Relaxed crystal structures

Tl3PS4 (R3m), relaxed in r2SCAN+rVV10:
{"group": "R3m", "cell": {"a": 9.193, "c": 8.274}, "sites": [["Tl", "9b", 0.1387, 0.8613, 0], ["P", "3a", 0, 0, 0.5935], ["S", "3a", 0, 0, 0.3413], ["S", "9b", 0.2122, 0.7878, 0.342]]}

Tl3POS3 (R3m), relaxed in r2SCAN+rVV10:
{"group": "R3m", "cell": {"a": 8.785, "c": 8.477}, "sites": [["Tl", "9b", 0.1383, 0.8617, 0], ["P", "3a", 0, 0, 0.5826], ["O", "3a", 0, 0, 0.403], ["S", "9b", 0.2078, 0.7922, 0.3419]]}

Tl3CS3Cl (R3m), relaxed in r2SCAN+rVV10:
{"group": "R3m", "cell": {"a": 9.018, "c": 8.541}, "sites": [["Tl", "9b", 0.1428, 0.8572, 0], ["C", "3a", 0, 0, 0.6828], ["Cl", "3a", 0, 0, 0.2767], ["S", "9b", 0.2235, 0.7765, 0.3563]]}

Tl2PbSiS4 (Cm), relaxed in r2SCAN+rVV10:
{"group": "Cm", "cell": {"a": 7.597, "b": 9.164, "c": 6.112, "beta": 108.7}, "sites": [["Tl", "4b", 0.156, 0.29, 0.486], ["Pb", "2a", 0.4196, 0, 0.9608], ["Si", "2a", -0.0122, 0, 0.031], ["S", "2a", 0.2557, 0, 0.3052], ["S", "2a", 0.0463, 0, 0.711], ["S", "4b", 0.8314, 0.1857, 0.0562]]}

Tl3AgI4 (I-43m), relaxed in r2SCAN+rVV10:
{"group": "I-43m", "cell": {"a": 8.279}, "sites": [["Tl", "6b", 0, 0.5, 0.5], ["Ag", "2a", 0, 0, 0], ["I", "8c", 0.2017, 0.2017, 0.2017]]}

Tl3(CO3)F (R3m), relaxed in r2SCAN+rVV10:
{"group": "R3m", "cell": {"a": 7.624, "c": 8.301}, "sites": [["Tl", "9b", 0.1529, 0.8471, 0], ["C", "3a", 0, 0, 0.6207], ["F", "3a", 0, 0, 0.2654], ["O", "9b", 0.2353, 0.7647, 0.2875]]}

Rb3(CO3)F (R3m), relaxed in r2SCAN+rVV10:
{"group": "R3m", "cell": {"a": 7.963, "c": 8.005}, "sites": [["Rb", "9b", 0.1664, 0.8336, 0], ["C", "3a", 0, 0, 0.7022], ["F", "3a", 0, 0, 0.1671], ["O", "9b", 0.2393, 0.7607, 0.3707]]}
